Relaxed structures: P4/mmm TiAl(001) on Pnma GeS(100)

10 cells of TiAl(001) on 5 of GeS(100), with [100] along [011]; the film is strained by +1.5% and −0.6% in the plane and −0.4% along its normal. The learned potential PET-MAD placed the film on the substrate, for up to three pairs of terminations. DFT then relaxed up to 6 Å on each side of the interface, with the rest of the substrate held and the rest of the film rigid, and the same atoms of each slab alone.

The interface (30 Al, 50 Ge, 50 S and 30 Ti atoms), relaxed in r2SCAN+rVV10:
160
Lattice="3.6021 4.4093 0 -10.8062 8.8186 0 0 0 50.4" pbc="T T F"
Ge -0.901 2.646 7.278
Ge -8.105 7.055 7.278
Ge -4.503 7.055 7.278
Ge -0.901 7.055 7.278
Ge -8.105 11.464 7.278
S -2.699 4.247 7.589
S 0.903 4.247 7.589
S -9.903 8.656 7.589
S -6.301 8.656 7.589
S -2.699 8.656 7.589
S -0.897 2.056 9.62
S -4.499 6.465 9.62
S -0.897 6.465 9.62
S -8.101 10.875 9.62
S -4.499 10.875 9.62
Ge -2.698 4.867 9.921
Ge 0.904 4.867 9.921
Ge -9.902 9.276 9.921
Ge -6.3 9.276 9.921
Ge -2.698 9.276 9.921
Ge -4.503 3.83 12.643
Ge -0.9 3.83 12.643
Ge 2.702 3.83 12.643
Ge -8.105 8.239 12.643
Ge -4.503 8.239 12.643
S -2.702 2.235 12.938
S 0.901 2.235 12.938
S -6.304 6.644 12.938
S -2.702 6.644 12.938
S -6.304 11.054 12.938
S -4.503 4.44 15.008
S -0.9 4.44 15.008
S 2.702 4.44 15.008
S -8.105 8.849 15.008
S -4.503 8.849 15.008
Ge 0.9 1.626 15.303
Ge -6.304 6.035 15.303
Ge -2.702 6.035 15.303
Ge 0.9 6.035 15.303
Ge -6.304 10.444 15.303
Ge -0.9 2.784 17.902
Ge -8.105 7.193 17.902
Ge -4.503 7.193 17.902
Ge -0.901 7.193 17.902
Ge -8.105 11.602 17.902
S -2.702 4.379 18.198
S 0.901 4.379 18.198
S -9.906 8.788 18.198
S -6.304 8.788 18.198
S -2.702 8.788 18.198
S -0.9 2.174 20.267
S -4.503 6.584 20.267
S -0.9 6.584 20.267
S -8.105 10.993 20.267
S -4.503 10.993 20.267
Ge -2.702 4.988 20.563
Ge 0.9 4.988 20.563
Ge -9.906 9.398 20.563
Ge -6.304 9.398 20.563
Ge -2.702 9.398 20.563
Ge -4.503 3.83 23.162
Ge -0.9 3.83 23.162
Ge 2.702 3.83 23.162
Ge -8.105 8.239 23.162
Ge -4.503 8.239 23.162
S -2.702 2.235 23.457
S 0.901 2.235 23.457
S -6.304 6.644 23.457
S -2.702 6.644 23.457
S -6.304 11.054 23.457
S -4.503 4.44 25.527
S -0.9 4.44 25.527
S 2.702 4.44 25.527
S -8.105 8.849 25.527
S -4.503 8.849 25.527
Ge 0.9 1.626 25.822
Ge -6.304 6.035 25.822
Ge -2.702 6.035 25.822
Ge 0.9 6.035 25.822
Ge -6.304 10.444 25.822
Ge -8.383 11.573 28.479
Ge -1.11 2.448 28.599
Ge -1.138 7.303 28.595
Ge -8.01 7.505 28.611
S 0.57 4.074 28.668
S -6.096 8.866 28.671
S -2.796 4.229 28.816
Ge -4.418 7.412 29.002
S -9.494 9.455 28.996
S -2.652 9.127 29.067
Ge -2.779 4.776 31.041
S -1.264 6.556 30.96
S -7.815 11.902 31.043
Ge -1.54 1.93 31.193
Ge -8.156 6.938 31.19
Ge -6.034 5.228 31.336
Ge -10.079 9.3 31.254
S -4.258 7.431 31.653
S -6.779 9.055 31.757
S -0.011 3.737 31.851
Ti -0.041 5.887 33.047
Ti 2.038 4.053 33.111
Ti -4.146 5.346 33.131
Ti -2.297 7.551 33.058
Ti -4.517 9.421 33.103
Ti -6.603 11.184 33.071
Ti -6.184 7.224 33.222
Ti -1.919 3.666 33.326
Ti 0.208 1.884 33.38
Ti -8.462 8.932 33.354
Al -1.796 1.633 35.214
Al -3.955 3.405 35.16
Al 0.079 3.93 35.239
Al -6.088 5.169 35.154
Al -2.099 5.67 35.151
Al -8.231 6.923 35.192
Al -4.262 7.397 35.187
Al -10.433 8.67 35.226
Al -6.388 9.181 35.226
Al -8.556 10.961 35.195
Ti 0.226 1.879 37.188
Ti -1.943 3.667 37.182
Ti 2.031 4.085 37.229
Ti -4.097 5.399 37.211
Ti -0.136 5.873 37.222
Ti -6.241 7.168 37.21
Ti -2.3 7.607 37.19
Ti -8.409 8.943 37.185
Ti -4.438 9.385 37.217
Ti -6.603 11.145 37.228
Al -1.75 1.665 39.218
Al -3.911 3.429 39.218
Al 0.051 3.869 39.218
Al -6.072 5.192 39.218
Al -2.11 5.633 39.218
Al -8.233 6.956 39.218
Al -4.271 7.397 39.218
Al -10.395 8.72 39.218
Al -6.432 9.161 39.218
Al -8.594 10.924 39.218
Ti 0.232 1.885 41.244
Ti -1.929 3.649 41.244
Ti 2.033 4.09 41.244
Ti -4.09 5.412 41.244
Ti -0.128 5.854 41.244
Ti -6.251 7.176 41.244
Ti -2.289 7.617 41.244
Ti -8.413 8.94 41.244
Ti -4.45 9.381 41.244
Ti -6.612 11.145 41.244
Al -1.75 1.666 43.143
Al -3.911 3.43 43.143
Al 0.051 3.871 43.143
Al -6.072 5.193 43.143
Al -2.11 5.634 43.143
Al -8.233 6.957 43.143
Al -4.271 7.398 43.143
Al -10.395 8.721 43.143
Al -6.433 9.162 43.143
Al -8.594 10.925 43.143

The strained slab of P4/mmm TiAl(001) alone (30 Al and 30 Ti atoms), relaxed in r2SCAN+rVV10:
60
Lattice="3.6021 4.4093 0 -10.8062 8.8186 0 0 0 23.04" pbc="T T F"
Ti 0.226 1.887 6.554
Ti -1.937 3.652 6.553
Ti 2.026 4.09 6.554
Ti -4.099 5.416 6.554
Ti -0.136 5.856 6.554
Ti -6.259 7.178 6.555
Ti -2.298 7.62 6.554
Ti -8.419 8.941 6.554
Ti -4.458 9.383 6.554
Ti -6.618 11.145 6.554
Al -1.756 1.667 8.476
Al -3.918 3.43 8.477
Al 0.044 3.871 8.477
Al -6.079 5.194 8.478
Al -2.117 5.635 8.477
Al -8.24 6.958 8.478
Al -4.278 7.399 8.478
Al -10.401 8.721 8.477
Al -6.439 9.162 8.478
Al -8.6 10.926 8.477
Ti 0.225 1.887 10.51
Ti -1.937 3.651 10.51
Ti 2.026 4.092 10.51
Ti -4.098 5.415 10.51
Ti -0.136 5.855 10.51
Ti -6.259 7.178 10.511
Ti -2.297 7.619 10.51
Ti -8.42 8.942 10.51
Ti -4.458 9.383 10.511
Ti -6.62 11.147 10.51
Al -1.756 1.667 12.515
Al -3.918 3.43 12.515
Al 0.045 3.871 12.515
Al -6.079 5.194 12.515
Al -2.116 5.635 12.515
Al -8.24 6.958 12.515
Al -4.278 7.399 12.515
Al -10.401 8.721 12.515
Al -6.439 9.162 12.515
Al -8.6 10.926 12.515
Ti 0.226 1.887 14.541
Ti -1.935 3.651 14.541
Ti 2.027 4.092 14.541
Ti -4.097 5.414 14.541
Ti -0.135 5.855 14.541
Ti -6.258 7.178 14.541
Ti -2.296 7.619 14.541
Ti -8.419 8.942 14.541
Ti -4.457 9.383 14.541
Ti -6.618 11.146 14.541
Al -1.756 1.668 16.44
Al -3.918 3.431 16.44
Al 0.045 3.872 16.44
Al -6.079 5.195 16.44
Al -2.117 5.636 16.44
Al -8.24 6.959 16.44
Al -4.278 7.4 16.44
Al -10.401 8.723 16.44
Al -6.439 9.164 16.44
Al -8.6 10.927 16.44
